Relaxed structures: Fm-3m HfN(100) on I41/amd Mg2NF(001)

8 cells of HfN(100) on 5 of Mg2NF(001), with [010] along [120]; the film is strained by +2.9% and +2.9% in the plane and −0.7% along its normal. The learned potential PET-MAD placed the film on the substrate, for up to three pairs of terminations. DFT then relaxed up to 6 Å on each side of the interface, with the rest of the substrate held and the rest of the film rigid, and the same atoms of each slab alone.

The strained slab of Fm-3m HfN(100) alone (48 Hf and 48 N atoms), relaxed in r2SCAN+rVV10:
96
Lattice="4.1561 8.3123 0 -8.3123 4.1561 0 0 0 25.6" pbc="T T F"
N -1.528 1.554 7.195
N -5.684 3.632 7.195
N -2.567 4.671 7.195
N 0.55 5.71 7.195
N -6.723 6.749 7.195
N -3.606 7.788 7.195
N -0.489 8.827 7.195
N -4.645 10.905 7.195
Hf -3.607 2.593 7.357
Hf -0.49 3.632 7.357
Hf -7.763 4.671 7.357
Hf -4.646 5.71 7.357
Hf -1.529 6.749 7.357
Hf 1.589 7.788 7.357
Hf -5.685 8.827 7.357
Hf -2.567 9.866 7.357
N -3.607 2.593 9.425
N -0.49 3.632 9.425
N -7.763 4.671 9.425
N -4.646 5.71 9.425
N -1.529 6.749 9.425
N 1.588 7.788 9.425
N -5.685 8.827 9.425
N -2.568 9.866 9.425
Hf -1.529 1.554 9.515
Hf -5.685 3.632 9.515
Hf -2.568 4.671 9.515
Hf 0.549 5.71 9.515
Hf -6.724 6.749 9.515
Hf -3.607 7.788 9.515
Hf -0.49 8.827 9.515
Hf -4.646 10.905 9.515
N -1.53 1.554 11.742
Hf -3.608 2.593 11.653
N -5.686 3.632 11.742
Hf -0.491 3.632 11.653
Hf -7.764 4.671 11.653
N -2.569 4.671 11.742
Hf -4.647 5.71 11.653
N 0.548 5.71 11.742
N -6.725 6.749 11.742
Hf -1.53 6.749 11.653
N -3.608 7.788 11.742
Hf 1.587 7.788 11.653
Hf -5.686 8.827 11.653
N -0.491 8.828 11.742
Hf -2.569 9.866 11.653
N -4.647 10.905 11.742
Hf -1.53 1.554 13.913
N -3.608 2.593 13.913
Hf -5.686 3.632 13.913
N -0.491 3.632 13.913
N -7.764 4.671 13.913
Hf -2.569 4.671 13.913
N -4.647 5.71 13.913
Hf 0.548 5.71 13.913
Hf -6.725 6.75 13.913
N -1.53 6.749 13.913
Hf -3.608 7.788 13.913
N 1.587 7.788 13.913
N -5.686 8.828 13.913
Hf -0.491 8.828 13.913
N -2.569 9.867 13.913
Hf -4.647 10.906 13.913
Hf -3.605 2.593 16.146
Hf -0.488 3.632 16.146
Hf -7.761 4.671 16.146
Hf -4.644 5.71 16.146
Hf -1.527 6.749 16.146
Hf 1.59 7.788 16.146
Hf -5.683 8.827 16.146
Hf -2.566 9.866 16.146
N -1.527 1.555 16.174
N -5.683 3.633 16.174
N -2.566 4.672 16.174
N 0.551 5.711 16.174
N -6.722 6.75 16.174
N -3.605 7.789 16.174
N -0.488 8.828 16.174
N -4.644 10.906 16.174
Hf -1.525 1.554 18.282
Hf -5.681 3.632 18.282
Hf -2.564 4.671 18.282
Hf 0.553 5.71 18.282
Hf -6.72 6.75 18.282
Hf -3.603 7.788 18.282
Hf -0.486 8.828 18.282
Hf -4.642 10.906 18.282
N -3.601 2.594 18.459
N -0.484 3.633 18.459
N -7.757 4.672 18.459
N -4.64 5.711 18.459
N -1.523 6.75 18.459
N 1.594 7.789 18.459
N -5.679 8.829 18.459
N -2.562 9.868 18.459
